Relaxed structures from a DFT study of N on O's site in amorphous InGaZnO4

They can include metastable forms and reference structures, such as a clean host or a free molecule. Learned potentials proposed many of the starting structures, and made any amorphous part.

A periodic cell (Ga24In24NO95Zn24, charge -1), relaxed in HSE06:
168
Lattice="12.9342 0 0 0 12.9342 0 0 0 12.9342" pbc="T T T"
O 1.122 1.399 0.034
O 0.467 11.297 0.107
O 12.05 3.236 0.203
O 1.993 4.394 0.228
O 11.572 8.639 0.221
In 7.759 8.716 0.252
In 10.111 11.834 0.257
O 5.212 11.264 0.51
In 10.217 4.134 0.582
O 8.261 5.282 0.809
O 8.843 2.59 0.912
Zn 3.827 3.763 0.882
O 10.974 6.059 0.871
O 0.988 6.922 0.907
Zn 7.117 3.668 1.081
O 2.649 9.525 1.122
Zn 7.021 11.425 1.165
O 10.942 0.345 1.438
Zn 12.109 1.923 1.617
O 4.575 7.487 1.589
Ga 1.566 10.96 1.559
Zn 2.139 1.307 1.656
O 9.081 8.115 1.832
In 4.614 9.752 1.77
O 2.731 12.39 1.818
Ga 10.765 8.906 1.852
O 6.666 9.505 1.899
Zn 12.479 6.306 2.047
In 2.491 7.597 2.028
O 7.863 12.887 1.959
Ga 8.734 6.348 2.232
O 10.415 10.668 2.223
O 5.635 3.94 2.337
In 9.368 1.353 2.641
O 3.063 2.799 2.555
O 10.728 3.003 2.699
O 0.419 0.984 2.793
Zn 11.895 12.201 2.853
In 5.238 5.914 2.978
O 0.41 10.867 2.978
O 11.814 7.98 3.082
O 3.077 5.887 3.237
O 5.201 0.49 3.315
Zn 4.935 2.433 3.321
O 0.034 4.928 3.304
O 7.185 6.517 3.274
Ga 3.701 12.374 3.357
In 1.907 4.157 3.637
Zn 7.357 9.074 3.629
Ga 6.978 12.83 3.617
O 9.741 5.796 3.684
O 4.12 10.61 3.66
O 2.274 8.63 3.779
O 7.759 1.487 4.137
O 10.399 12.916 4.109
In 11.247 4.236 4.272
In 0.325 9.218 4.293
In 9.584 10.945 4.43
N 7.407 11.167 4.36
Ga 0.936 1.043 4.521
O 2.713 0.328 4.68
O 9.011 8.809 4.745
In 10.643 7.493 4.822
Zn 7.837 5.567 4.896
O 1.109 2.781 5.012
Zn 2.343 6.738 5.068
Ga 3.306 9.596 5.103
O 5.374 5.922 5.17
O 6.167 8.78 5.208
O 11.493 9.832 5.156
O 5.061 2.768 5.309
O 0.504 7.304 5.302
O 12.812 0.115 5.676
O 2.762 4.771 5.722
O 11.052 2.812 5.823
O 8.116 3.9 5.813
Ga 6.239 10.816 5.806
O 11.038 5.652 5.918
In 7.132 2.038 6.038
Ga 4.578 4.475 5.974
O 3.497 7.958 6.009
O 1.646 10.087 6.007
In 10.783 0.644 6.132
In 4.077 0.928 6.158
Ga 5.242 7.54 6.19
O 5.919 12.882 6.245
O 4.429 10.562 6.298
Zn 7.902 8.49 6.364
O 10.04 11.501 6.505
O 7.917 6.573 6.551
Zn 0.993 11.89 6.619
Ga 9.634 3.491 6.792
In 1.519 3.422 6.924
O 9.023 1.671 7.047
In 12.639 6.511 6.992
O 10.9 8.013 7.009
Ga 11.164 9.933 7.005
O 7.255 10.103 7.289
O 2.732 12.539 7.424
O 3.38 2.399 7.56
Zn 9.68 6.489 7.612
O 5.316 4.678 7.661
Ga 1.277 9.375 7.737
O 0.575 4.904 7.924
O 12.772 10.668 7.869
Ga 3.738 11.074 7.939
Zn 8.734 11.193 7.913
O 0.714 1.857 8.038
O 6.196 1.912 8.001
O 5.639 7.691 8.018
Zn 6.235 0.002 8.323
O 9.754 4.598 8.275
O 0.695 7.787 8.28
In 6.908 6.047 8.446
O 11.017 0.496 8.507
Ga 4.91 3.084 8.482
Zn 2.248 0.977 8.732
O 2.699 9.826 8.796
O 10.289 10.192 8.761
O 8.507 7.359 8.918
O 5.229 11.393 8.897
Zn 9.136 1.22 8.966
O 8.02 12.576 9.022
In 6.113 9.428 9.116
Ga 12.332 1.607 9.27
In 11.619 11.627 9.554
Zn 0.41 4.459 9.779
O 11.785 3.226 9.898
Ga 10.076 3.986 10.021
Zn 0.143 7.574 10.099
In 9.518 8.683 10.07
O 0.067 0.1 10.223
O 4.463 3.305 10.201
O 7.79 9.887 10.201
O 8.996 2.559 10.272
O 6.998 5.199 10.287
O 2.955 0.727 10.437
O 11.234 7.577 10.511
O 1.485 3.124 10.761
O 4.896 9.548 10.894
O 0.606 5.933 10.997
O 0.766 9.194 10.993
In 2.818 9.224 10.967
In 7.841 11.784 10.983
Ga 3.148 2.413 11.105
Zn 5.822 4.143 11.328
O 5.948 12.639 11.287
O 9.973 5.081 11.499
O 11.125 10.88 11.471
O 2.926 11.22 11.61
Ga 4.747 11.284 11.647
Zn 7.999 6.046 11.702
In 1.494 12.711 11.714
O 9.196 0.138 11.778
O 3.158 7.268 11.931
O 9.092 7.71 11.941
Zn 8.5 1.915 12.026
Ga 10.791 6.94 12.187
Ga 12.52 9.88 12.204
Zn 5.488 1.227 12.295
O 6.681 2.688 12.342
O 6.478 7.406 12.282
Ga 1.743 6.063 12.387
Ga 0.771 3.159 12.464
Ga 4.827 6.863 12.695
O 3.857 2.072 12.778
O 4.868 5.054 12.796
O 8.333 10.691 12.825
